Relaxed point defects in Nd2MgSe4 (Fd-3m)

Each is one defect in a periodic cell, named by the atoms that it adds and removes. Nearby atoms may have rearranged, and its site needn't be the most stable one. Unless it was free, the lattice is the bulk crystal's, which may come from another functional.

One interstitial H atom (HMg8Nd16Se32, charge +1), loosely relaxed in r2SCAN+rVV10:
57
Lattice="0 11.8796 0 -11.8796 0 0 0 0 11.8796" pbc="T T T"
Se -8.934 0.026 0.036
Nd -5.951 5.935 0.029
Se -3.004 5.941 0.047
Se -5.927 8.878 0.04
Se -6.052 2.98 0.055
Mg -4.478 1.442 1.457
Mg -10.399 7.412 1.477
Nd -0.221 2.945 2.833
Se -11.861 0.03 2.922
Se -2.97 8.916 2.938
Se -6.004 0.003 2.997
Se -3.057 3.016 3.004
Se -0.01 5.861 2.956
Se -5.894 5.995 2.966
Nd -2.962 5.994 2.998
Se -8.869 8.876 3.013
Nd -5.908 8.941 2.983
Nd -8.936 11.754 2.959
Se -8.856 2.981 3.092
H -9.862 2.971 4.232
Mg -1.464 10.396 4.47
Mg -7.252 4.566 4.594
Se -11.817 2.959 5.797
Nd -5.932 0.013 5.948
Nd -11.839 5.931 5.905
Se -2.905 5.906 5.937
Se -11.824 8.869 5.937
Se -5.934 8.945 5.93
Se -8.882 11.865 5.897
Se -2.981 0.028 5.952
Se -5.855 2.955 6.023
Nd -2.923 2.964 5.972
Se -8.9 5.966 5.982
Nd -8.875 8.917 5.975
Mg -10.396 1.455 7.427
Mg -4.445 7.408 7.427
Se -5.914 0.026 8.896
Se -2.956 2.926 8.901
Se -8.866 2.989 8.906
Se -11.831 5.929 8.852
Nd -8.884 5.961 8.924
Se -8.932 8.892 8.912
Se -2.943 8.915 8.925
Nd -0.007 8.877 8.885
Se -0.018 11.829 8.91
Nd -2.966 11.852 8.902
Nd -5.892 2.966 8.964
Se -5.94 5.91 8.96
Mg -1.499 4.501 10.374
Mg -7.406 10.393 10.404
Se -0.012 2.9 11.829
Nd -8.979 2.951 11.761
Se -0.029 8.889 11.839
Nd 0 11.811 11.848
Se -8.903 5.873 11.878
Nd -2.983 8.888 11.861
Se -2.944 11.84 11.852

One interstitial H atom (HMg16Nd32Se64, charge -1), relaxed in r2SCAN+rVV10:
113
Lattice="-11.8796 0 11.8796 0 11.8796 11.8796 -11.8796 11.8796 0" pbc="T T T"
Nd -0.011 0.008 0.006
Nd -5.932 5.929 0.006
Se -2.949 2.992 2.99
Nd 0 2.971 2.97
Nd -2.968 5.94 2.97
Se -5.916 5.953 2.956
Nd -5.932 8.904 2.981
Se -8.865 8.955 2.986
Se -11.866 11.903 2.956
Nd -8.916 11.888 2.981
Mg -7.464 4.456 4.453
Mg -13.364 10.356 4.454
Nd -5.932 0.008 5.927
Nd -2.969 2.971 5.938
Se -8.98 5.949 5.946
Se -2.948 5.92 5.918
Nd -0.001 5.94 5.938
Se -11.872 8.838 5.945
Nd -8.935 8.885 5.929
Se -5.969 8.94 5.926
Se -8.88 11.851 5.925
Se -11.9 14.871 5.918
Se -5.917 2.959 5.95
Se -14.862 11.903 5.952
Mg -4.462 7.433 7.432
Mg -10.387 13.357 7.431
Se -11.872 5.949 8.838
Nd -5.932 2.984 8.902
Nd -8.936 5.931 8.882
Se -5.97 5.928 8.94
Nd -11.889 8.885 8.882
Se -8.935 8.884 8.883
Se -2.956 8.94 8.939
Nd -0.012 8.904 8.902
Se -17.793 11.907 8.883
Nd -14.837 11.887 8.902
Se -11.893 11.85 8.938
Se -5.913 11.907 8.882
Se -14.861 14.838 8.887
Se -8.881 14.864 8.937
Se -11.866 17.833 8.886
Nd -8.916 17.809 8.902
Se -8.865 2.989 8.952
Se -14.832 8.955 8.953
Mg -13.365 4.456 10.354
Mg -19.304 10.396 10.394
Mg -7.424 10.396 10.394
Mg -13.363 16.336 10.433
Se -8.878 5.928 11.847
Se -11.892 8.94 11.849
Se -14.83 11.837 11.834
Se -2.955 11.85 11.849
Se -17.862 14.868 11.835
Se -8.864 17.803 11.833
Se -11.896 20.834 11.835
Se -11.867 2.959 11.901
Nd -8.916 2.984 11.885
Se -14.862 5.953 11.902
Se -17.794 8.886 11.904
Nd -14.836 8.904 11.886
Se -5.913 8.885 11.905
Se -20.814 11.907 11.904
Nd -11.889 11.906 11.904
Se -8.935 11.907 11.905
Se -11.87 14.843 11.949
Nd -8.933 14.86 11.903
Se -5.967 14.864 11.85
Nd -17.792 17.81 11.906
Se -14.856 17.828 11.95
Nd -14.839 20.765 11.905
Mg -16.403 13.295 13.294
Mg -10.325 19.373 13.295
Mg -10.386 7.433 13.355
Mg -4.462 13.357 13.356
Se -14.861 8.888 14.837
Se -11.87 11.949 14.839
Se -20.811 14.838 14.837
Se -14.94 14.755 14.757
Se -8.98 14.843 14.839
Se -17.748 17.829 14.842
Se -11.786 17.909 14.757
Se -14.855 20.718 14.842
Se -11.9 5.92 14.87
Se -8.879 8.94 14.861
Se -17.863 11.837 14.866
Nd -8.934 11.906 14.858
Se -5.969 11.85 14.862
Nd -17.792 20.764 14.859
Nd -11.986 14.955 14.955
Nd -14.744 17.713 14.953
Mg -13.364 10.436 16.333
Mg -19.264 16.336 16.334
H -13.363 16.341 16.332
Nd -14.741 14.955 17.711
Nd -11.984 17.712 17.714
Se -11.867 8.888 17.83
Nd -8.916 8.904 17.806
Se -8.864 11.837 17.8
Nd -17.794 11.906 17.809
Se -14.858 11.95 17.827
Se -17.748 14.843 17.827
Se -20.812 17.833 17.831
Se -17.863 20.835 17.802
Se -11.786 14.755 17.91
Se -14.941 17.909 17.91
Mg -10.324 13.295 19.373
Mg -16.403 19.373 19.372
Se -14.858 14.843 20.718
Se -11.897 11.837 20.833
Nd -14.839 11.906 20.763
Nd -17.794 14.86 20.763
Se -17.864 17.803 20.833
Se -20.814 20.765 20.763
